Relaxed structures from a DFT study of these cases:
- interstitial N in NbSi2 (P6222)
- off-center N on Nb's site in NbSi2 (P6222)
- N on Si's site in NbSi2 (P6222)

They can include metastable forms and reference structures, such as a clean host or a free molecule. Learned potentials proposed many of the starting structures, and made any amorphous part.

A periodic cell (NNb81Si161), relaxed in r2SCAN:
243
Lattice="14.3803 0 0 -7.1902 12.4537 0 0 0 19.755" pbc="T T T"
Si 1.199 3.485 1.028
Si 1.171 0.686 1.113
Si 5.927 0.664 1.103
Si 10.73 0.655 1.097
Nb 8.391 2.074 1.099
Nb 13.178 2.063 1.083
Si 6.053 3.487 1.106
Si 10.846 3.487 1.097
Si -1.24 4.799 1.11
Si 3.561 4.822 1.098
Si 8.334 4.806 1.098
Nb -3.586 6.219 1.102
Nb 1.207 6.201 1.136
Nb 5.993 6.219 1.106
Si -1.132 7.633 1.102
Si 3.648 7.629 1.114
Si 8.452 7.636 1.1
Si 1.144 8.95 1.101
Si -3.643 8.954 1.098
Si 5.935 8.955 1.101
Nb -5.983 10.374 1.104
Nb -1.192 10.374 1.095
Nb 3.596 10.371 1.102
Si -3.532 11.785 1.102
Si 1.253 11.791 1.098
Si 6.051 11.784 1.097
Nb 3.553 2.117 1.206
Si 0.031 1.294 3.256
Si 4.789 1.272 3.306
Si 9.591 1.313 3.292
Si 7.192 2.834 3.292
Si 12 2.825 3.286
Nb 0.042 4.099 3.304
Nb 4.779 4.111 3.283
Nb 9.592 4.149 3.291
Si 2.411 5.293 3.338
Si -2.371 5.451 3.292
Si 7.19 5.463 3.296
Si 0.015 6.986 3.305
Si 4.787 6.982 3.295
Si 9.591 6.971 3.293
Nb -2.389 8.288 3.294
Nb 2.401 8.313 3.301
Nb 7.191 8.293 3.292
Si -4.79 9.602 3.292
Si 0.002 9.613 3.293
Si 4.798 9.615 3.294
Si -2.385 11.117 3.294
Si 2.401 11.129 3.293
Si 7.185 11.123 3.287
Nb -4.791 12.373 3.289
Nb -0.001 12.449 3.295
Nb 4.805 12.452 3.29
N 2.62 3.265 3.689
Nb 1.246 2.135 5.373
Si 3.518 3.523 5.434
Si 3.638 0.663 5.464
Si 8.448 0.663 5.484
Si 13.259 0.677 5.478
Nb 5.989 2.076 5.48
Nb 10.79 2.079 5.483
Si -1.258 3.493 5.477
Si 8.332 3.492 5.485
Si 6.043 4.813 5.477
Si 10.844 4.812 5.486
Si 1.193 4.877 5.525
Nb -1.203 6.233 5.489
Nb 3.591 6.232 5.487
Nb 8.388 6.225 5.487
Si -3.654 7.642 5.486
Si 1.147 7.647 5.49
Si 5.934 7.646 5.486
Si -1.14 8.965 5.488
Si 3.655 8.97 5.488
Si 8.442 8.96 5.488
Nb -3.599 10.377 5.481
Nb 1.201 10.38 5.485
Nb 5.993 10.385 5.489
Si -6.053 11.797 5.478
Si -1.255 11.791 5.484
Si 3.544 11.799 5.485
Si 1.157 0.693 7.639
Nb 3.592 2.093 7.648
Si 5.933 0.668 7.676
Si 10.731 0.665 7.677
Nb -1.187 2.087 7.671
Nb 8.387 2.078 7.679
Si 1.261 3.493 7.659
Si 6.043 3.496 7.675
Si 10.843 3.494 7.678
Si -1.257 4.813 7.681
Si 3.538 4.821 7.689
Si 8.329 4.812 7.681
Nb -3.595 6.231 7.683
Nb 1.2 6.24 7.696
Nb 5.99 6.229 7.681
Si 3.655 7.649 7.688
Si 8.446 7.648 7.681
Si -1.14 7.651 7.684
Si -3.652 8.965 7.679
Si 1.14 8.97 7.686
Si 5.938 8.965 7.682
Nb -5.988 10.392 7.676
Nb -1.198 10.383 7.682
Nb 3.598 10.383 7.682
Si -3.536 11.805 7.669
Si 1.257 11.8 7.679
Si 6.052 11.807 7.676
Nb 2.396 0.008 9.863
Nb 7.188 0.006 9.874
Nb 11.985 0.005 9.872
Si 0.005 1.323 9.867
Si 4.79 1.328 9.867
Si 9.587 1.321 9.875
Si 2.402 2.836 9.867
Si 7.189 2.837 9.875
Si 11.988 2.835 9.872
Nb 0.004 4.153 9.87
Nb 4.795 4.157 9.879
Nb 9.589 4.152 9.874
Si -2.396 5.471 9.877
Si 2.399 5.471 9.882
Si 7.19 5.472 9.877
Si -0.003 6.991 9.885
Si 4.795 6.986 9.879
Si 9.587 6.988 9.877
Nb -2.398 8.307 9.877
Nb 2.396 8.306 9.88
Nb 7.191 8.306 9.876
Si -4.794 9.626 9.873
Si -0.001 9.625 9.879
Si 4.795 9.623 9.876
Si -2.4 11.144 9.875
Si 2.396 11.14 9.877
Si 7.192 11.144 9.871
Si 3.652 0.661 12.066
Si 8.446 0.66 12.071
Si 13.243 0.662 12.067
Nb 1.2 2.077 12.068
Nb 5.99 2.076 12.071
Nb 10.787 2.077 12.069
Si -1.254 3.495 12.068
Si 3.537 3.493 12.071
Si 8.331 3.493 12.071
Si 1.255 4.81 12.072
Si 6.05 4.81 12.074
Si 10.843 4.811 12.071
Nb -1.199 6.228 12.074
Nb 3.597 6.228 12.074
Nb 8.389 6.228 12.073
Si -3.653 7.645 12.073
Si 1.141 7.645 12.076
Si 5.936 7.645 12.073
Si -1.141 8.964 12.073
Si 3.655 8.962 12.073
Si 8.447 8.963 12.071
Nb -3.595 10.381 12.071
Nb 1.198 10.38 12.074
Nb 5.994 10.38 12.069
Si -6.045 11.798 12.066
Si -1.256 11.798 12.072
Si 3.539 11.796 12.071
Si 1.145 0.659 14.266
Si 5.933 0.661 14.27
Si 10.727 0.659 14.265
Nb -1.199 2.076 14.264
Nb 3.595 2.075 14.268
Nb 8.387 2.076 14.268
Si 1.255 3.49 14.267
Si 6.046 3.491 14.271
Si 10.841 3.492 14.266
Si -1.256 4.81 14.267
Si 3.539 4.809 14.27
Si 8.33 4.809 14.268
Nb -3.595 6.227 14.268
Nb 1.198 6.226 14.269
Nb 5.992 6.227 14.269
Si -1.141 7.644 14.269
Si 3.652 7.644 14.27
Si 8.446 7.644 14.268
Si -3.652 8.963 14.268
Si 1.141 8.961 14.271
Si 5.935 8.962 14.268
Nb -5.991 10.379 14.266
Nb -1.199 10.379 14.27
Nb 3.595 10.378 14.268
Si -3.539 11.796 14.269
Si 1.255 11.795 14.269
Si 6.051 11.795 14.266
Nb 2.397 0.001 16.47
Nb 7.187 -0.001 16.466
Si -0.004 1.31 16.452
Si 4.789 1.315 16.469
Si 9.585 1.314 16.461
Si 2.398 2.836 16.462
Si 7.185 2.829 16.466
Si 11.981 2.829 16.46
Nb 0 4.145 16.464
Nb 4.79 4.149 16.473
Nb 9.585 4.148 16.464
Si -2.397 5.465 16.463
Si 2.398 5.464 16.463
Si 7.188 5.465 16.465
Si 0 6.983 16.466
Si 4.792 6.979 16.466
Si 9.586 6.983 16.463
Nb -2.397 8.3 16.465
Nb 2.395 8.296 16.468
Nb 7.189 8.299 16.465
Si -4.794 9.619 16.465
Si -0.001 9.617 16.466
Si 4.791 9.615 16.464
Si -2.399 11.138 16.466
Si 2.394 11.131 16.465
Si 7.191 11.132 16.463
Nb 4.791 12.448 16.461
Nb 1.188 2.063 18.636
Si 3.639 0.679 18.694
Si 8.444 0.655 18.66
Si 13.239 0.651 18.652
Nb 5.984 2.074 18.667
Nb 10.783 2.07 18.656
Si -1.263 3.487 18.653
Si 3.538 3.466 18.683
Si 8.331 3.487 18.66
Si 1.245 4.811 18.663
Si 6.05 4.804 18.665
Si 10.842 4.808 18.659
Nb -1.199 6.221 18.66
Nb 3.592 6.215 18.667
Nb 8.391 6.222 18.658
Si -3.651 7.639 18.66
Si 1.143 7.628 18.669
Si 5.934 7.636 18.662
Si -1.141 8.954 18.66
Si 3.653 8.95 18.663
Si 8.446 8.956 18.661
Nb -3.597 10.381 18.661
Nb 1.197 10.37 18.661
Nb 5.989 10.369 18.658
Si -6.052 11.791 18.665
Si -1.258 11.795 18.661
Si 3.537 11.788 18.659

A periodic cell (NNb81Si161), relaxed in r2SCAN:
243
Lattice="14.3803 0 0 -7.1902 12.4537 0 0 0 19.755" pbc="T T T"
Si 1.207 3.521 1.032
Si 1.095 0.632 1.078
Si 5.916 0.673 1.104
Si 10.722 0.661 1.097
Nb 8.384 2.08 1.104
Nb 13.171 2.079 1.082
Si 6.038 3.495 1.117
Si 10.833 3.491 1.094
Si -1.259 4.811 1.104
Si 3.514 4.808 1.126
Si 8.324 4.811 1.102
Nb -3.594 6.225 1.102
Nb 1.186 6.227 1.095
Nb 5.983 6.225 1.103
Si -1.146 7.647 1.096
Si 3.654 7.646 1.1
Si 8.439 7.641 1.1
Si -3.661 8.963 1.1
Si 1.135 8.962 1.097
Si 5.936 8.958 1.097
Nb -1.214 10.387 1.106
Nb 3.592 10.378 1.095
Nb 8.382 10.372 1.097
Si -3.558 11.803 1.117
Si 1.25 11.799 1.097
Si 6.034 11.785 1.095
Nb 3.499 2.1 1.278
Nb 2.397 0.133 3.292
Si -0.06 1.295 3.253
Si 4.853 1.295 3.332
Si 9.587 1.314 3.292
N 2.397 2.562 3.292
Si 7.184 2.836 3.3
Si 11.99 2.836 3.285
Nb 0.04 4.098 3.282
Nb 4.753 4.098 3.303
Nb 9.587 4.152 3.292
Si -2.377 5.454 3.29
Si 2.397 5.544 3.292
Si 7.171 5.454 3.295
Si -0.002 6.981 3.291
Si 4.795 6.981 3.294
Si 9.587 6.985 3.292
Nb -2.396 8.303 3.289
Nb 2.397 8.301 3.292
Nb 7.19 8.303 3.296
Si -4.793 9.607 3.292
Si 0.001 9.622 3.293
Si 4.793 9.622 3.292
Si -2.412 11.138 3.302
Si 2.397 11.132 3.292
Si 7.206 11.138 3.283
Nb 0 12.442 3.294
Nb 4.793 12.442 3.291
Nb 1.295 2.1 5.307
Si 3.699 0.632 5.507
Si 8.452 0.661 5.488
Si 13.258 0.673 5.481
Nb 6.002 2.079 5.503
Nb 10.789 2.08 5.481
Si -1.244 3.495 5.468
Si 8.341 3.491 5.491
Si 1.279 4.808 5.459
Si 6.053 4.811 5.481
Si 10.85 4.811 5.483
Nb -1.189 6.225 5.482
Nb 3.608 6.227 5.49
Nb 8.388 6.225 5.483
Si -3.646 7.641 5.485
Si 1.14 7.646 5.485
Si 5.94 7.647 5.489
Si -1.142 8.958 5.488
Si 3.658 8.962 5.488
Si 8.454 8.963 5.485
Nb -3.589 10.372 5.488
Nb 1.202 10.378 5.49
Nb 6.007 10.387 5.479
Si -6.029 11.803 5.468
Si -1.24 11.785 5.49
Si 3.544 11.799 5.488
Si 3.587 3.521 5.553
Si 1.16 0.689 7.634
Si 1.252 3.461 7.646
Si 5.944 0.657 7.69
Si 10.737 0.663 7.678
Nb -1.187 2.082 7.67
Nb 3.606 2.069 7.683
Nb 8.396 2.077 7.684
Si 6.056 3.498 7.69
Si 10.849 3.492 7.677
Si -1.249 4.805 7.671
Si 3.553 4.818 7.693
Si 8.338 4.814 7.682
Nb -3.59 6.227 7.68
Nb 1.206 6.212 7.667
Nb 6 6.232 7.684
Si -1.136 7.639 7.68
Si 3.662 7.649 7.683
Si 8.452 7.646 7.681
Si -3.648 8.958 7.681
Si 1.148 8.957 7.682
Si 5.942 8.967 7.68
Nb -5.983 10.391 7.673
Nb -1.191 10.375 7.684
Nb 3.603 10.381 7.681
Si -3.531 11.785 7.688
Si 1.264 11.795 7.685
Si 6.061 11.804 7.676
Nb 2.398 0.005 9.866
Nb 11.99 0 9.872
Si 0.007 1.317 9.867
Si 4.799 1.315 9.882
Si 9.592 1.316 9.878
Si 2.4 2.836 9.871
Si 7.195 2.832 9.882
Si 11.991 2.832 9.871
Nb 0.008 4.149 9.864
Nb 4.798 4.15 9.88
Nb 9.592 4.149 9.875
Si -2.39 5.466 9.873
Si 2.396 5.467 9.877
Si 7.194 5.468 9.879
Si 0.006 6.98 9.872
Si 4.798 6.985 9.878
Si 9.591 6.985 9.876
Nb -2.392 8.301 9.875
Nb 2.401 8.298 9.876
Nb 7.194 8.304 9.876
Si -4.791 9.621 9.874
Si 0.005 9.618 9.878
Si 4.798 9.621 9.875
Si -2.392 11.135 9.88
Si 2.403 11.134 9.877
Si 7.198 11.14 9.871
Nb 0.005 12.452 9.88
Si 3.652 0.659 12.071
Si 8.449 0.66 12.075
Si 13.244 0.661 12.066
Nb 1.201 2.076 12.069
Nb 5.993 2.076 12.077
Nb 10.789 2.077 12.07
Si -1.251 3.493 12.065
Si 3.539 3.491 12.073
Si 8.334 3.494 12.074
Si 1.255 4.809 12.071
Si 6.052 4.81 12.076
Si 10.846 4.811 12.07
Nb -1.196 6.227 12.069
Nb 3.596 6.226 12.072
Nb 8.391 6.228 12.073
Si -3.65 7.645 12.071
Si 1.143 7.643 12.072
Si 5.937 7.644 12.073
Si -1.14 8.963 12.073
Si 3.655 8.961 12.072
Si 8.448 8.963 12.072
Nb -3.594 10.379 12.072
Nb 1.201 10.379 12.073
Nb 5.995 10.379 12.069
Si -6.045 11.796 12.068
Si -1.254 11.797 12.076
Si 3.541 11.795 12.071
Si 1.142 0.659 14.269
Si 5.93 0.661 14.274
Si 10.725 0.66 14.265
Nb -1.2 2.076 14.263
Nb 3.592 2.076 14.271
Nb 8.385 2.077 14.27
Si 1.255 3.491 14.267
Si 6.045 3.493 14.275
Si 10.84 3.494 14.266
Si -1.258 4.81 14.264
Si 3.538 4.809 14.269
Si 8.328 4.811 14.27
Nb 1.197 6.226 14.268
Nb 5.99 6.227 14.271
Nb 10.783 6.228 14.267
Si -1.144 7.644 14.267
Si 3.651 7.643 14.268
Si 8.444 7.645 14.269
Si -3.655 8.963 14.268
Si 1.139 8.961 14.268
Si 5.933 8.963 14.267
Nb -5.993 10.379 14.268
Nb -1.201 10.379 14.271
Nb 3.593 10.379 14.267
Si -3.542 11.796 14.272
Si 1.252 11.795 14.269
Si 6.048 11.797 14.264
Nb 2.395 0.005 16.474
Nb 7.184 0 16.468
Si -0.006 1.315 16.458
Si 4.786 1.317 16.473
Si 9.581 1.316 16.462
Si 2.393 2.836 16.469
Si 7.182 2.832 16.469
Si 11.978 2.832 16.458
Nb -0.005 4.15 16.46
Nb 4.785 4.149 16.476
Nb 9.581 4.149 16.465
Si -2.401 5.468 16.461
Si 2.397 5.467 16.463
Si 7.184 5.466 16.467
Si -0.005 6.985 16.462
Si 4.788 6.98 16.468
Si 9.583 6.985 16.464
Nb -2.401 8.304 16.464
Nb 2.392 8.298 16.464
Nb 7.185 8.301 16.465
Si -4.796 9.621 16.466
Si -0.005 9.621 16.465
Si 4.788 9.618 16.462
Si -2.404 11.14 16.469
Si 2.39 11.134 16.463
Si 7.186 11.135 16.46
Nb 4.788 12.452 16.46
Si -1.263 3.498 18.65
Si 1.241 4.818 18.647
Si 3.633 0.689 18.706
Si 8.436 0.663 18.662
Si 13.229 0.657 18.65
Nb 1.188 2.069 18.657
Nb 5.981 2.082 18.67
Nb 10.778 2.077 18.656
Si 3.542 3.461 18.694
Si 8.325 3.492 18.663
Si 6.042 4.805 18.669
Si 10.836 4.814 18.658
Nb -1.206 6.232 18.656
Nb 3.588 6.212 18.673
Nb 8.384 6.227 18.66
Si -3.658 7.646 18.659
Si 1.132 7.649 18.657
Si 5.929 7.639 18.66
Si -1.148 8.967 18.66
Si 3.646 8.957 18.658
Si 8.442 8.958 18.659
Nb -3.604 10.391 18.667
Nb 1.19 10.381 18.659
Nb 5.984 10.375 18.656
Si -6.056 11.785 18.652
Si -1.268 11.804 18.664
Si 3.53 11.795 18.655
